Relaxed point defects in LiSbO3 (R3c)

Each is one defect in a periodic cell, named by the atoms that it adds and removes. Nearby atoms may have rearranged, and its site needn't be the most stable one. Unless it was free, the lattice is the bulk crystal's, which may come from another functional.

O in place of one Li atom (Li15O49Sb16, charge +3), loosely relaxed in r2SCAN:
80
Lattice="-5.1121 -8.8544 0 -10.2242 0 0 -5.1121 -2.9515 -9.0389" pbc="T T T"
Sb -12.791 -7.366 -9.016
Sb -7.675 -7.384 -9.035
Sb -5.117 -2.955 -9.016
O -11.078 -4.361 -8.082
O -16.008 -10.305 -7.981
O -10.913 -10.276 -8.002
O -13.754 -8.728 -7.989
O -8.691 -8.735 -8.025
O -16.222 -7.608 -8.039
O -11.124 -7.54 -8.018
O -13.473 -5.803 -7.954
O -8.311 -5.847 -8.005
O -13.626 -3.119 -8.011
O -8.505 -3.133 -8.025
O -6.033 -4.325 -7.932
Li -17.902 -10.289 -7.474
Li -15.362 -5.984 -7.524
Li -12.781 -10.328 -7.424
Li -10.145 -5.953 -7.435
Sb -12.586 -4.379 -6.907
Sb -15.322 -8.868 -6.778
Sb -10.268 -8.84 -6.792
Sb -7.667 -4.437 -6.776
O -9.129 -10.168 -5.816
O -9.582 -7.302 -5.776
O -14.668 -7.238 -5.782
O -9.336 -4.617 -5.755
O -14.313 -10.207 -5.743
O -16.987 -9.007 -5.729
O -11.886 -9.041 -5.725
O -6.649 -5.785 -5.72
O -11.838 -5.736 -5.733
O -14.611 -4.31 -5.696
O -12.087 -2.904 -5.738
O -6.973 -2.898 -5.748
Li -12.781 -7.368 -5.166
Li -7.741 -7.388 -5.165
O -4.835 -3.278 -5.123
Li -10.178 -2.952 -5.123
Sb -17.839 -10.314 -4.502
Sb -10.226 -5.899 -4.492
Sb -7.646 -1.474 -4.476
Sb -5.224 -6.071 -4.386
O -13.476 -8.787 -3.486
O -8.376 -8.838 -3.477
O -11.251 -7.255 -3.515
O -13.714 -6.066 -3.513
O -8.533 -6.135 -3.512
O -10.895 -4.372 -3.478
O -3.559 -2.89 -3.533
O -8.658 -2.841 -3.488
O -11.095 -1.678 -3.488
O -6.143 -7.42 -3.438
O -5.836 -4.456 -3.407
O -6.005 -1.656 -3.431
Li -10.249 -8.848 -2.926
Li -12.758 -4.48 -2.878
Li -7.743 -4.454 -2.874
Li -15.315 -8.93 -2.811
Sb -12.785 -7.394 -2.24
Sb -7.7 -7.412 -2.208
Sb -10.221 -2.963 -2.234
Sb -5.153 -2.94 -2.203
O -12.131 -5.826 -1.265
O -4.395 -1.399 -1.265
O -6.698 -8.758 -1.191
O -11.773 -8.73 -1.222
O -14.461 -7.561 -1.228
O -9.364 -7.517 -1.232
O -6.992 -5.835 -1.248
O -9.237 -4.307 -1.207
O -4.136 -4.292 -1.233
O -11.916 -3.128 -1.248
O -6.821 -3.116 -1.214
O -9.558 -1.406 -1.23
Li -7.684 -1.447 -0.78
Li -10.258 -5.875 -0.653
Li -5.117 -5.907 -0.651
Li -2.557 -1.494 -0.652
Sb -10.174 -8.828 -0.016

O in place of one Li atom (Li15O49Sb16, charge -1), loosely relaxed in r2SCAN:
80
Lattice="-5.1121 -8.8544 0 -10.2242 0 0 -5.1121 -2.9515 -9.0389" pbc="T T T"
Sb -12.788 -7.374 -9.023
Sb -7.702 -7.396 -9.021
Sb -10.237 -2.976 -9.016
Sb -5.13 -2.959 -8.996
O -11.04 -10.188 -8.217
O -8.747 -8.753 -8.052
O -16.007 -10.279 -7.993
O -13.788 -8.749 -8.019
O -16.257 -7.591 -7.984
O -11.134 -7.537 -8.005
O -8.364 -5.862 -7.994
O -13.47 -5.839 -8.01
O -11.239 -4.322 -7.989
O -6.119 -4.33 -7.998
O -8.564 -3.175 -8.022
O -13.665 -3.117 -7.989
Li -17.882 -10.302 -7.49
Li -12.846 -10.383 -7.403
Li -15.33 -5.917 -7.38
Li -10.239 -5.913 -7.396
Sb -10.352 -8.913 -6.8
Sb -15.317 -8.86 -6.736
Sb -12.8 -4.426 -6.728
Sb -7.669 -4.448 -6.747
O -10.087 -10.712 -5.901
O -8.753 -10.005 -5.89
O -12.031 -8.967 -5.769
O -14.661 -7.296 -5.756
O -14.45 -4.65 -5.755
O -9.357 -4.67 -5.755
O -7.093 -2.877 -5.784
O -14.356 -10.236 -5.73
O -9.606 -7.401 -5.741
O -11.801 -5.815 -5.74
O -6.699 -5.809 -5.73
O -12.014 -2.963 -5.669
O -16.894 -9.031 -5.63
Li -7.699 -7.44 -5.158
Li -12.837 -7.356 -5.121
Li -10.145 -3.008 -5.134
Sb -10.245 -5.948 -4.505
Sb -5.118 -5.868 -4.505
Sb -7.647 -1.492 -4.503
Sb -12.651 -1.538 -4.412
O -13.479 -8.816 -3.474
O -8.311 -8.838 -3.463
O -11.223 -7.295 -3.462
O -6.085 -7.248 -3.464
O -13.66 -6.1 -3.486
O -8.562 -6.14 -3.509
O -10.888 -4.402 -3.458
O -8.644 -2.871 -3.474
O -5.829 -4.403 -3.433
O -3.487 -2.836 -3.425
O -11.009 -1.665 -3.427
O -6.054 -1.582 -3.378
Li -10.192 -8.854 -2.869
Li -12.774 -4.457 -2.862
Li -7.677 -4.483 -2.886
Li -15.319 -8.835 -2.845
Sb -5.128 -2.952 -2.295
Sb -12.795 -7.405 -2.237
Sb -7.657 -7.401 -2.237
Sb -10.193 -2.984 -2.204
O -6.667 -8.789 -1.256
O -7.02 -5.819 -1.265
O -11.815 -8.731 -1.179
O -14.465 -7.591 -1.236
O -9.344 -7.581 -1.228
O -12.117 -5.859 -1.217
O -9.243 -4.356 -1.209
O -4.132 -4.307 -1.245
O -11.883 -3.153 -1.208
O -6.789 -3.134 -1.222
O -9.531 -1.44 -1.178
O -4.449 -1.43 -1.222
Li -5.134 -5.925 -0.679
Li -10.239 -5.938 -0.594
Li -7.662 -1.489 -0.603
Li -2.571 -1.499 -0.625

O in place of one Li atom (Li15O49Sb16, charge +2, atomic moments summing to 0.9 μB), loosely relaxed in r2SCAN:
80
Lattice="-5.1121 -8.8544 0 -10.2242 0 0 -5.1121 -2.9515 -9.0389" pbc="T T T"
Sb -12.795 -7.375 -9.016
Sb -7.676 -7.379 -9.037
Sb -5.12 -2.955 -9.008
O -11.093 -4.361 -8.074
O -16.004 -10.298 -7.992
O -10.913 -10.275 -7.998
O -13.759 -8.731 -7.986
O -8.692 -8.722 -8.034
O -16.217 -7.596 -8.042
O -11.125 -7.533 -8.019
O -13.478 -5.812 -7.954
O -8.312 -5.841 -8.006
O -13.629 -3.12 -8.012
O -8.515 -3.14 -8.035
O -6.04 -4.328 -7.939
Li -17.905 -10.282 -7.476
Li -15.366 -5.978 -7.496
Li -12.784 -10.338 -7.418
Li -10.147 -5.948 -7.429
Sb -12.603 -4.378 -6.899
Sb -15.322 -8.858 -6.772
Sb -10.267 -8.833 -6.799
Sb -7.663 -4.426 -6.765
O -9.111 -10.13 -5.825
O -9.581 -7.297 -5.778
O -14.675 -7.231 -5.771
O -9.341 -4.616 -5.754
O -6.993 -2.889 -5.757
O -14.326 -10.199 -5.74
O -16.987 -8.987 -5.746
O -11.884 -9.03 -5.727
O -6.657 -5.783 -5.72
O -11.841 -5.735 -5.732
O -12.076 -2.889 -5.75
O -14.509 -4.384 -5.644
Li -12.794 -7.361 -5.155
Li -7.736 -7.373 -5.172
O -4.707 -3.29 -5.143
Li -10.177 -2.952 -5.13
Sb -17.828 -10.289 -4.526
Sb -10.228 -5.899 -4.498
Sb -7.646 -1.485 -4.496
Sb -5.231 -6.041 -4.378
O -3.568 -2.889 -3.574
O -13.469 -8.799 -3.487
O -8.372 -8.836 -3.475
O -11.246 -7.256 -3.51
O -13.71 -6.082 -3.508
O -8.54 -6.135 -3.507
O -10.9 -4.37 -3.481
O -8.662 -2.842 -3.484
O -11.102 -1.672 -3.486
O -6.14 -7.41 -3.435
O -5.844 -4.473 -3.378
O -6.008 -1.654 -3.44
Li -10.247 -8.857 -2.92
Li -12.761 -4.488 -2.873
Li -7.737 -4.462 -2.873
Li -15.312 -8.923 -2.815
Sb -12.788 -7.396 -2.241
Sb -7.694 -7.409 -2.205
Sb -10.222 -2.961 -2.237
Sb -5.18 -2.961 -2.22
O -12.127 -5.829 -1.261
O -11.919 -3.126 -1.257
O -4.41 -1.418 -1.275
O -6.699 -8.763 -1.189
O -11.778 -8.735 -1.225
O -14.463 -7.567 -1.225
O -9.369 -7.529 -1.239
O -7.01 -5.85 -1.222
O -9.246 -4.313 -1.208
O -4.129 -4.29 -1.248
O -6.834 -3.114 -1.206
O -9.56 -1.408 -1.228
Li -7.689 -1.446 -0.77
Li -5.12 -5.906 -0.657
Li -10.26 -5.888 -0.641
Li -2.57 -1.496 -0.641
Sb -10.183 -8.84 -0.017

O in place of one Sb atom (Li16O49Sb15, charge +1, atomic moments summing to 1.7 μB), loosely relaxed in r2SCAN:
80
Lattice="-5.1121 -8.8544 0 -10.2242 0 0 -5.1121 -2.9515 -9.0389" pbc="T T T"
Sb -15.341 -11.783 -9.034
Sb -12.801 -7.401 -9.032
Sb -7.66 -7.372 -9.024
O -5.436 -2.858 -8.413
O -13.464 -3.157 -8.058
O -16.023 -10.266 -7.992
O -8.7 -8.779 -8.044
O -13.8 -8.742 -8.007
O -11.093 -7.689 -8.037
O -16.234 -7.548 -7.997
O -13.433 -5.858 -8
O -8.301 -5.784 -8.021
O -11.199 -4.301 -8.005
O -6.023 -4.056 -7.953
O -8.548 -3.122 -8.007
O -11.049 -10.564 -7.919
Li -10.238 -5.94 -7.487
Li -17.896 -10.327 -7.409
Li -15.285 -5.901 -7.392
Li -12.907 -10.319 -7.33
Sb -15.352 -8.842 -6.749
Sb -10.166 -8.811 -6.691
Sb -12.746 -4.446 -6.721
Sb -7.755 -4.388 -6.702
O -9.228 -10.255 -5.796
O -14.322 -10.198 -5.755
O -11.878 -9.063 -5.79
O -17.031 -9.038 -5.766
O -14.664 -7.281 -5.777
O -9.483 -7.247 -5.789
O -11.765 -5.838 -5.762
O -6.66 -5.738 -5.816
O -14.454 -4.591 -5.765
O -9.397 -4.552 -5.71
O -12.088 -2.904 -5.701
O -7.009 -2.892 -5.701
Li -12.803 -7.406 -5.192
Li -7.616 -7.367 -5.129
Li -5.116 -2.953 -5.116
Li -10.248 -2.882 -5.143
Sb -10.213 -5.902 -4.498
Sb -5.117 -5.891 -4.509
Sb -7.673 -1.466 -4.475
Sb -2.549 -1.472 -4.487
O -8.407 -8.764 -3.592
O -13.443 -8.767 -3.505
O -11.175 -7.304 -3.534
O -6.122 -7.239 -3.538
O -13.645 -6.067 -3.511
O -8.54 -6.067 -3.498
O -10.961 -4.41 -3.48
O -5.788 -4.358 -3.483
O -8.652 -2.844 -3.47
O -3.56 -2.822 -3.478
O -11.091 -1.691 -3.516
O -5.995 -1.651 -3.486
Li -10.199 -8.884 -2.873
Li -12.836 -4.42 -2.896
Li -7.652 -4.434 -2.864
Li -15.401 -8.845 -2.577
Sb -12.698 -7.354 -2.291
Sb -7.685 -7.405 -2.253
Sb -10.259 -3.02 -2.279
Sb -5.119 -2.94 -2.23
O -14.495 -7.377 -1.471
O -6.746 -8.791 -1.386
O -9.417 -1.434 -1.443
O -9.399 -7.539 -1.258
O -11.828 -8.724 -1.207
O -7 -5.863 -1.211
O -12.068 -5.811 -1.241
O -9.244 -4.337 -1.24
O -4.103 -4.289 -1.217
O -11.861 -3.081 -1.169
O -6.775 -3.137 -1.199
O -4.443 -1.385 -1.238
Li -2.53 -1.398 -0.665
Li -10.217 -5.903 -0.603
Li -5.134 -5.883 -0.614
Li -7.736 -1.433 -0.536

O in place of one Sb atom (Li16O49Sb15, charge +3, atomic moments summing to 3.3 μB), loosely relaxed in r2SCAN:
80
Lattice="-5.1121 -8.8544 0 -10.2242 0 0 -5.1121 -2.9515 -9.0389" pbc="T T T"
Sb -15.338 -11.778 -9.017
Sb -17.881 -7.373 -9.021
Sb -12.801 -7.412 -9.028
O -5.387 -2.943 -8.354
O -11.061 -10.655 -8.003
O -16.004 -10.262 -7.98
O -8.715 -8.768 -8.036
O -13.794 -8.735 -7.995
O -11.094 -7.679 -8.037
O -16.237 -7.556 -7.984
O -13.452 -5.84 -8.02
O -8.3 -5.785 -8.017
O -11.219 -4.3 -8.005
O -6.037 -4.103 -7.991
O -13.357 -3.118 -8.011
O -8.526 -3.134 -8.026
Li -10.221 -5.939 -7.54
Li -17.859 -10.24 -7.418
Li -15.307 -5.916 -7.392
Li -12.905 -10.321 -7.318
Sb -15.344 -8.835 -6.74
Sb -10.163 -8.763 -6.67
Sb -12.733 -4.506 -6.706
Sb -7.774 -4.399 -6.684
O -9.234 -10.243 -5.801
O -17.04 -9.057 -5.764
O -11.872 -9.075 -5.81
O -14.67 -7.27 -5.768
O -9.462 -7.228 -5.757
O -11.774 -5.884 -5.756
O -6.652 -5.729 -5.815
O -14.448 -4.574 -5.782
O -14.329 -10.188 -5.74
O -9.436 -4.547 -5.727
O -12.078 -2.926 -5.677
O -7.011 -2.889 -5.721
Li -12.818 -7.439 -5.185
Li -7.594 -7.347 -5.183
Li -10.212 -2.88 -5.158
Li -5.124 -2.948 -5.117
Sb -7.69 -10.312 -4.485
Sb -10.233 -5.884 -4.488
Sb -5.114 -5.879 -4.509
Sb -7.669 -1.462 -4.48
O -13.429 -8.757 -3.511
O -8.401 -8.755 -3.536
O -11.157 -7.292 -3.503
O -6.135 -7.234 -3.525
O -13.653 -6.061 -3.505
O -8.54 -5.992 -3.517
O -10.987 -4.377 -3.497
O -5.787 -4.354 -3.486
O -8.692 -2.827 -3.494
O -3.568 -2.807 -3.486
O -6.008 -1.656 -3.474
O -11.144 -1.648 -3.462
Li -10.219 -8.892 -2.85
Li -12.853 -4.409 -2.883
Li -7.652 -4.358 -2.893
Li -15.323 -8.836 -2.66
Sb -12.706 -7.341 -2.285
Sb -7.727 -7.31 -2.307
Sb -10.26 -3.026 -2.259
Sb -5.12 -2.945 -2.228
O -6.8 -8.867 -1.499
O -14.494 -7.429 -1.429
O -9.401 -1.442 -1.446
O -9.232 -4.36 -1.25
O -11.83 -8.708 -1.183
O -9.373 -7.535 -1.247
O -6.972 -5.92 -1.164
O -12.072 -5.807 -1.235
O -4.094 -4.282 -1.221
O -6.785 -3.171 -1.213
O -11.857 -3.075 -1.151
O -4.469 -1.386 -1.227
Li -10.229 -5.901 -0.582
Li -5.091 -5.88 -0.615
Li -7.685 -1.478 -0.594
Li -2.61 -1.475 -0.62

O in place of one Sb atom (Li16O49Sb15, charge -1, atomic moments summing to 1.7 μB), loosely relaxed in r2SCAN:
80
Lattice="-5.1121 -8.8544 0 -10.2242 0 0 -5.1121 -2.9515 -9.0389" pbc="T T T"
Sb -17.885 -7.372 -9.038
O -5.421 -2.831 -8.379
O -16.024 -10.262 -8.017
O -13.791 -8.748 -8.016
O -8.678 -8.745 -8.011
O -11.096 -7.684 -8.039
O -16.224 -7.533 -8
O -13.419 -5.893 -7.982
O -8.296 -5.792 -8.013
O -11.125 -4.339 -7.982
O -13.421 -3.161 -8.044
O -8.56 -3.11 -8.008
O -11.066 -10.46 -7.94
O -6.074 -4.066 -7.931
Li -17.914 -10.34 -7.47
Li -15.283 -5.827 -7.456
Li -10.212 -5.958 -7.434
Li -12.908 -10.321 -7.328
Sb -15.352 -8.844 -6.764
Sb -12.736 -4.429 -6.755
Sb -10.193 -8.853 -6.715
Sb -7.737 -4.374 -6.713
O -9.222 -10.262 -5.788
O -14.335 -10.206 -5.774
O -17.034 -9.028 -5.78
O -11.887 -9.042 -5.758
O -14.658 -7.304 -5.771
O -9.53 -7.275 -5.78
O -11.768 -5.821 -5.773
O -6.663 -5.733 -5.803
O -14.451 -4.601 -5.784
O -9.385 -4.582 -5.73
O -12.062 -2.915 -5.682
O -7.002 -2.862 -5.722
Li -12.801 -7.381 -5.14
Li -7.638 -7.356 -5.148
Li -5.11 -2.966 -5.137
Li -10.221 -2.913 -5.098
Sb -15.319 -5.896 -4.515
Sb -10.247 -5.895 -4.493
Sb -12.757 -1.474 -4.498
Sb -7.691 -1.467 -4.469
O -8.422 -8.763 -3.6
O -6.138 -7.226 -3.555
O -13.605 -6.043 -3.578
O -8.667 -2.893 -3.561
O -13.463 -8.784 -3.509
O -11.223 -7.274 -3.505
O -8.556 -6.066 -3.524
O -10.924 -4.373 -3.471
O -5.785 -4.353 -3.496
O -3.56 -2.826 -3.489
O -11.104 -1.657 -3.5
O -5.992 -1.653 -3.492
Li -10.248 -8.854 -2.866
Li -12.786 -4.405 -2.898
Li -7.66 -4.434 -2.896
Li -15.335 -8.856 -2.329
Sb -7.696 -7.379 -2.288
Sb -12.799 -7.357 -2.248
Sb -10.207 -2.952 -2.244
Sb -5.115 -2.942 -2.234
O -6.794 -8.791 -1.412
O -14.439 -7.45 -1.353
O -11.774 -8.742 -1.26
O -9.386 -7.539 -1.263
O -9.223 -4.37 -1.259
O -9.521 -1.493 -1.289
O -6.99 -5.859 -1.237
O -12.065 -5.806 -1.243
O -4.125 -4.306 -1.217
O -11.888 -3.116 -1.205
O -6.78 -3.124 -1.215
O -4.407 -1.401 -1.243
Li -5.109 -5.98 -0.665
Li -10.221 -5.912 -0.628
Li -2.479 -1.42 -0.636
Li -7.842 -1.338 -0.572
Sb -10.234 -8.852 -0.007
Sb -7.676 -4.447 -0.008

O in place of one Sb atom (Li16O49Sb15, charge -3), loosely relaxed in r2SCAN:
80
Lattice="-5.1121 -8.8544 0 -10.2242 0 0 -5.1121 -2.9515 -9.0389" pbc="T T T"
O -16.031 -10.254 -8.035
O -11.032 -10.279 -8.004
O -13.786 -8.75 -8.036
O -8.66 -8.71 -7.989
O -11.111 -7.632 -8.034
O -16.218 -7.509 -8.019
O -13.405 -5.932 -7.963
O -8.302 -5.81 -8.012
O -11.059 -4.382 -7.976
O -6.214 -4.044 -8.027
O -13.394 -3.2 -8.031
O -8.615 -3.099 -7.968
O -5.299 -2.895 -7.899
Li -15.288 -5.697 -7.686
Li -17.95 -10.36 -7.571
Li -12.864 -10.337 -7.407
Li -10.183 -5.983 -7.433
Sb -10.233 -8.879 -6.75
Sb -15.349 -8.837 -6.786
Sb -12.713 -4.415 -6.796
Sb -7.733 -4.382 -6.725
O -14.346 -10.199 -5.775
O -9.216 -10.244 -5.79
O -17.018 -9.02 -5.784
O -14.647 -7.336 -5.757
O -9.556 -7.293 -5.788
O -11.773 -5.805 -5.763
O -6.698 -5.746 -5.769
O -14.457 -4.628 -5.817
O -11.894 -9.001 -5.704
O -9.37 -4.596 -5.719
O -12.046 -2.931 -5.653
O -7.013 -2.845 -5.738
Li -5.102 -2.97 -5.235
Li -12.801 -7.356 -5.139
Li -7.658 -7.372 -5.137
Li -10.207 -2.919 -5.095
Sb -17.868 -10.326 -4.515
Sb -12.81 -10.309 -4.476
Sb -15.32 -5.902 -4.545
Sb -10.245 -5.91 -4.499
O -8.421 -8.761 -3.625
O -6.129 -7.211 -3.557
O -13.603 -6.042 -3.597
O -8.667 -2.898 -3.575
O -13.474 -8.804 -3.478
O -11.233 -7.27 -3.5
O -8.563 -6.093 -3.522
O -10.911 -4.382 -3.473
O -5.787 -4.347 -3.524
O -3.562 -2.834 -3.507
O -11.114 -1.662 -3.498
O -5.992 -1.651 -3.504
Li -10.248 -8.849 -2.871
Li -7.66 -4.461 -2.907
Li -12.775 -4.402 -2.915
Sb -7.677 -7.408 -2.272
Sb -5.116 -2.945 -2.253
Sb -12.813 -7.355 -2.239
Sb -10.21 -2.949 -2.237
Li -15.319 -8.875 -2.049
O -11.745 -8.756 -1.288
O -6.79 -8.682 -1.302
O -9.402 -7.546 -1.273
O -12.049 -5.794 -1.257
O -6.999 -5.802 -1.289
O -9.229 -4.394 -1.276
O -4.386 -1.414 -1.258
O -14.351 -7.485 -1.249
O -4.16 -4.329 -1.223
O -11.937 -3.14 -1.245
O -6.789 -3.094 -1.238
O -9.585 -1.583 -1.187
Li -2.377 -1.363 -0.664
Li -5.159 -6.13 -0.632
Li -10.22 -5.924 -0.639
Li -7.909 -1.25 -0.598
Sb -7.671 -4.432 -0.032
Sb -2.567 -4.426 -0.017
Sb -5.128 -0.019 -0.015

O in place of one Sb atom (Li16O49Sb15, charge -5), loosely relaxed in r2SCAN:
80
Lattice="-5.1121 -8.8544 0 -10.2242 0 0 -5.1121 -2.9515 -9.0389" pbc="T T T"
Li -15.289 -5.59 -8.445
O -13.131 -3.363 -8.243
O -16.035 -10.256 -8.055
O -19.419 -11.405 -7.982
O -13.792 -8.759 -8.045
O -8.653 -8.681 -7.975
O -16.224 -7.526 -8.049
O -11.12 -7.461 -8.001
O -8.41 -5.886 -8.012
O -11.053 -4.418 -7.953
O -8.647 -3.139 -7.97
O -11.047 -10.099 -7.934
O -13.461 -5.988 -7.921
O -6.222 -4.265 -7.919
Li -12.815 -10.393 -7.556
Li -17.959 -10.348 -7.561
Li -10.174 -5.959 -7.368
Sb -15.356 -8.827 -6.796
Sb -10.283 -8.847 -6.774
Sb -12.714 -4.532 -6.769
Sb -7.689 -4.461 -6.783
Li -5.281 -2.978 -6.687
O -14.356 -10.194 -5.792
O -17.044 -9.061 -5.812
O -9.544 -7.3 -5.756
O -14.44 -4.56 -5.804
O -12.127 -2.927 -5.759
O -7.041 -2.869 -5.757
O -9.325 -10.171 -5.66
O -14.669 -7.348 -5.727
O -11.764 -5.845 -5.718
O -6.795 -5.791 -5.653
O -9.353 -4.613 -5.718
O -11.904 -8.925 -5.643
Li -10.24 -2.911 -5.161
Li -12.842 -7.367 -5.092
Li -7.657 -7.431 -5.099
Sb -5.14 -5.87 -4.575
Sb -12.768 -10.315 -4.531
Sb -10.21 -5.924 -4.47
Sb -2.611 -1.501 -4.537
O -8.393 -8.77 -3.585
O -6.157 -7.205 -3.577
O -13.626 -6.041 -3.642
O -8.667 -2.858 -3.553
O -11.144 -1.724 -3.589
O -13.441 -8.835 -3.495
O -11.239 -7.243 -3.466
O -10.911 -4.376 -3.49
O -5.821 -4.391 -3.465
O -8.578 -6.1 -3.441
O -3.498 -2.853 -3.426
O -6.038 -1.625 -3.422
Li -10.251 -8.827 -2.866
Li -7.686 -4.457 -2.892
Li -12.772 -4.448 -2.89
Sb -7.609 -7.451 -2.252
Sb -12.885 -7.375 -2.276
Sb -5.12 -2.96 -2.298
Sb -10.231 -2.893 -2.284
O -11.743 -8.727 -1.309
O -9.37 -7.568 -1.262
O -14.451 -7.43 -1.339
O -12.096 -5.803 -1.284
O -6.988 -5.822 -1.261
O -9.24 -4.355 -1.271
O -6.807 -3.108 -1.254
O -4.422 -1.438 -1.253
O -6.823 -8.75 -1.229
O -4.165 -4.334 -1.248
O -11.912 -3.139 -1.218
O -9.591 -1.655 -1.059
Li -7.78 -1.387 -0.884
Li -10.232 -5.934 -0.69
Li -5.166 -6.123 -0.519
Li -2.399 -1.405 -0.53
Li -15.416 -8.796 -0.406
Sb -7.657 -4.448 -0.023
Sb -2.594 -4.433 -0.02
Sb -5.134 -0.035 -0.016

O in place of one Sb atom (Li16O49Sb15, charge +2, atomic moments summing to 4.2 μB), loosely relaxed in r2SCAN:
80
Lattice="-5.1121 -8.8544 0 -10.2242 0 0 -5.1121 -2.9515 -9.0389" pbc="T T T"
Sb -15.345 -11.785 -9.035
Sb -17.884 -7.382 -9.019
Sb -12.807 -7.403 -9.024
O -13.333 -3.156 -8.105
O -11.063 -10.572 -8.018
O -16.015 -10.26 -8.005
O -8.707 -8.782 -8.044
O -13.798 -8.74 -7.997
O -11.096 -7.687 -8.04
O -16.237 -7.549 -7.987
O -13.438 -5.856 -7.998
O -8.303 -5.79 -8.016
O -11.188 -4.307 -7.997
O -6.074 -4.055 -8.048
O -8.549 -3.131 -8.023
O -5.299 -2.914 -7.963
Li -10.227 -5.959 -7.505
Li -17.871 -10.305 -7.399
Li -15.297 -5.903 -7.395
Li -12.932 -10.331 -7.338
Sb -15.357 -8.843 -6.749
Sb -10.17 -8.797 -6.691
Sb -12.734 -4.459 -6.714
Sb -7.776 -4.398 -6.699
O -9.234 -10.257 -5.811
O -11.881 -9.067 -5.8
O -17.037 -9.044 -5.763
O -14.674 -7.286 -5.763
O -9.486 -7.236 -5.786
O -11.784 -5.856 -5.752
O -6.663 -5.732 -5.815
O -14.461 -4.581 -5.791
O -14.339 -10.2 -5.746
O -9.426 -4.547 -5.723
O -12.083 -2.91 -5.685
O -7.009 -2.886 -5.738
Li -12.814 -7.422 -5.189
Li -7.621 -7.363 -5.178
Li -10.24 -2.896 -5.158
Li -5.125 -2.953 -5.091
Sb -12.789 -10.317 -4.484
Sb -10.236 -5.886 -4.508
Sb -5.115 -5.883 -4.514
Sb -2.562 -1.475 -4.493
O -8.407 -8.752 -3.568
O -13.434 -8.754 -3.516
O -11.162 -7.292 -3.527
O -6.131 -7.234 -3.521
O -13.658 -6.065 -3.5
O -8.548 -6.005 -3.532
O -10.975 -4.382 -3.492
O -5.794 -4.361 -3.484
O -8.688 -2.821 -3.488
O -3.573 -2.821 -3.487
O -6.002 -1.664 -3.498
O -11.163 -1.625 -3.407
Li -10.224 -8.893 -2.867
Li -12.844 -4.412 -2.891
Li -7.659 -4.383 -2.871
Li -15.312 -8.829 -2.617
Sb -12.697 -7.347 -2.29
Sb -7.731 -7.33 -2.316
Sb -10.265 -3.014 -2.265
Sb -5.121 -2.943 -2.229
O -6.749 -8.846 -1.467
O -14.5 -7.406 -1.451
O -9.382 -1.433 -1.451
O -9.363 -7.538 -1.253
O -9.237 -4.348 -1.252
O -11.801 -8.723 -1.24
O -6.991 -5.915 -1.181
O -12.065 -5.81 -1.244
O -4.094 -4.286 -1.221
O -6.782 -3.163 -1.212
O -4.448 -1.388 -1.24
O -11.848 -3.076 -1.135
Li -10.219 -5.908 -0.595
Li -5.103 -5.879 -0.641
Li -7.705 -1.461 -0.573
Li -2.569 -1.442 -0.628

O in place of one Sb atom (Li16O49Sb15, charge +4, atomic moments summing to 0.7 μB), loosely relaxed in r2SCAN:
80
Lattice="-5.1121 -8.8544 0 -10.2242 0 0 -5.1121 -2.9515 -9.0389" pbc="T T T"
Sb -15.365 -11.775 -9.016
Sb -17.869 -7.361 -9.028
Sb -12.807 -7.416 -9.03
O -5.385 -2.99 -8.397
O -11.11 -10.755 -8.135
O -13.473 -5.813 -8.06
O -6.001 -4.124 -8.057
O -15.98 -10.262 -7.965
O -13.777 -8.724 -7.977
O -8.74 -8.734 -8.049
O -16.242 -7.569 -7.976
O -11.094 -7.65 -8.033
O -8.297 -5.773 -8.027
O -11.247 -4.316 -8.009
O -8.535 -3.155 -8.031
O -13.331 -2.967 -7.709
Li -10.21 -5.915 -7.579
Li -17.805 -10.085 -7.408
Li -15.309 -5.957 -7.38
Li -12.93 -10.337 -7.312
Sb -15.328 -8.839 -6.736
Sb -12.726 -4.593 -6.695
Sb -7.818 -4.413 -6.664
Sb -10.144 -8.697 -6.645
O -14.298 -10.189 -5.753
O -9.236 -10.239 -5.829
O -17.045 -9.08 -5.783
O -11.856 -9.082 -5.826
O -14.673 -7.278 -5.756
O -6.644 -5.719 -5.837
O -14.446 -4.603 -5.781
O -6.985 -2.89 -5.776
O -9.415 -7.201 -5.726
O -11.762 -5.949 -5.746
O -9.472 -4.538 -5.717
O -12.089 -2.977 -5.667
Li -7.547 -7.354 -5.168
Li -12.828 -7.457 -5.14
Li -5.111 -2.962 -5.115
Li -10.188 -2.845 -5.125
Sb -12.768 -10.318 -4.485
Sb -7.694 -10.293 -4.471
Sb -10.233 -5.887 -4.46
Sb -5.116 -5.885 -4.499
O -13.425 -8.768 -3.502
O -8.424 -8.742 -3.545
O -11.157 -7.305 -3.487
O -6.158 -7.238 -3.538
O -13.654 -6.071 -3.503
O -8.546 -5.971 -3.489
O -11.013 -4.363 -3.514
O -5.794 -4.355 -3.494
O -8.682 -2.839 -3.521
O -3.565 -2.807 -3.496
O -11.126 -1.66 -3.503
O -5.995 -1.656 -3.489
Li -10.211 -8.897 -2.862
Li -12.861 -4.42 -2.886
Li -7.651 -4.345 -2.905
Li -15.337 -8.827 -2.669
Sb -12.71 -7.348 -2.27
Sb -7.749 -7.314 -2.295
Sb -10.252 -3.015 -2.277
Sb -5.119 -2.947 -2.24
O -6.809 -8.873 -1.503
O -9.395 -1.427 -1.45
O -14.514 -7.407 -1.444
O -9.235 -4.36 -1.257
O -9.391 -7.538 -1.243
O -12.071 -5.799 -1.238
O -4.078 -4.263 -1.234
O -6.789 -3.196 -1.233
O -4.501 -1.379 -1.233
O -11.897 -8.7 -1.113
O -6.956 -5.968 -1.116
O -11.836 -3.049 -1.139
Li -10.233 -5.901 -0.584
Li -5.071 -5.837 -0.621
Li -7.648 -1.537 -0.64
Li -2.652 -1.48 -0.638
